Relaxed crystal structures

Zr4GaN2 (Cmcm), relaxed in r2SCAN+rVV10:
{"group": "Cmcm", "cell": {"a": 3.381, "b": 11.137, "c": 11.558}, "sites": [["Zr", "4a", 0, 0, 0], ["Zr", "4c", 0, 0.4219, 0.25], ["Zr", "8f", 0, 0.2619, 0.6055], ["Ga", "4c", 0, 0.11, 0.25], ["N", "8f", 0, 0.3672, 0.062]]}

Mg2Ag6Ga (P42/mnm), relaxed in r2SCAN+rVV10:
{"group": "P4_2/mnm", "cell": {"a": 8.413, "c": 4.3}, "sites": [["Mg", "4f", 0.3068, 0.3068, 0], ["Ag", "4g", 0.3627, 0.6373, 0], ["Ag", "8i", 0.0237, 0.6674, 0], ["Ga", "2a", 0, 0, 0]]}

Mg2Ag6Ga (P42/mnm), relaxed in LDA:
{"group": "P4_2/mnm", "cell": {"a": 8.272, "c": 4.234}, "sites": [["Mg", "4f", 0.3043, 0.3043, 0], ["Ag", "4g", 0.3647, 0.6353, 0], ["Ag", "8i", 0.0252, 0.6674, 0], ["Ga", "2a", 0, 0, 0]]}

Ca3Cu3Ga8 (Immm), relaxed in r2SCAN+rVV10:
{"group": "Immm", "cell": {"a": 4.199, "b": 9.616, "c": 12.172}, "sites": [["Ca", "2a", 0, 0, 0], ["Ca", "4i", 0, 0, 0.3055], ["Cu", "2d", 0.5, 0, 0.5], ["Cu", "4h", 0, 0.1961, 0.5], ["Ga", "8l", 0, 0.288, 0.1264], ["Ga", "8l", 0, 0.363, 0.34]]}

Sr2ZnGa7 (P-4m2), relaxed in r2SCAN+rVV10:
{"group": "P-4m2", "cell": {"a": 4.347, "c": 10.759}, "sites": [["Sr", "2g", 0, 0.5, 0.2484], ["Zn", "1a", 0, 0, 0], ["Ga", "1b", 0.5, 0.5, 0], ["Ga", "1c", 0.5, 0.5, 0.5], ["Ga", "1d", 0, 0, 0.5], ["Ga", "2g", 0, 0.5, 0.635], ["Ga", "2g", 0, 0.5, 0.8684]]}

Na2Ga7Ge (P-4m2), relaxed in r2SCAN+rVV10:
{"group": "P-4m2", "cell": {"a": 4.24, "c": 10.951}, "sites": [["Na", "2g", 0, 0.5, 0.2524], ["Ge", "1a", 0, 0, 0], ["Ga", "1b", 0.5, 0.5, 0], ["Ga", "1c", 0.5, 0.5, 0.5], ["Ga", "1d", 0, 0, 0.5], ["Ga", "2g", 0, 0.5, 0.6376], ["Ga", "2g", 0, 0.5, 0.8616]]}

Sm3RuGa3 (C2/m), relaxed in r2SCAN+rVV10:
{"group": "C2/m", "cell": {"a": 10.612, "b": 4.404, "c": 14.433, "beta": 110.86}, "sites": [["Sm", "4i", 0.0313, 0, 0.2726], ["Sm", "4i", 0.1747, 0, 0.5734], ["Sm", "4i", 0.349, 0, 0.8823], ["Ru", "4i", 0.3265, 0, 0.0857], ["Ga", "4i", 0.0924, 0, 0.9513], ["Ga", "4i", 0.3227, 0, 0.2612], ["Ga", "4i", 0.4659, 0, 0.5784]]}

Sm3RuGa3 (Cmcm), relaxed in r2SCAN+rVV10:
{"group": "Cmcm", "cell": {"a": 4.068, "b": 10.876, "c": 13.975}, "sites": [["Sm", "8f", 0, 0.2878, 0.6107], ["Sm", "4c", 0, -0.003, 0.25], ["Ru", "4c", 0, 0.2949, 0.25], ["Ga", "8f", 0, 0.423, 0.0944], ["Ga", "4a", 0, 0, 0]]}

Mg2Ag6Ga (P-62m), relaxed in r2SCAN+rVV10:
{"group": "P-62m", "cell": {"a": 7.768, "c": 2.92}, "sites": [["Mg", "2d", "1/3", "2/3", 0.5], ["Ag", "3f", 0.6395, 0, 0], ["Ag", "3g", 0.3001, 0, 0.5], ["Ga", "1a", 0, 0, 0]]}
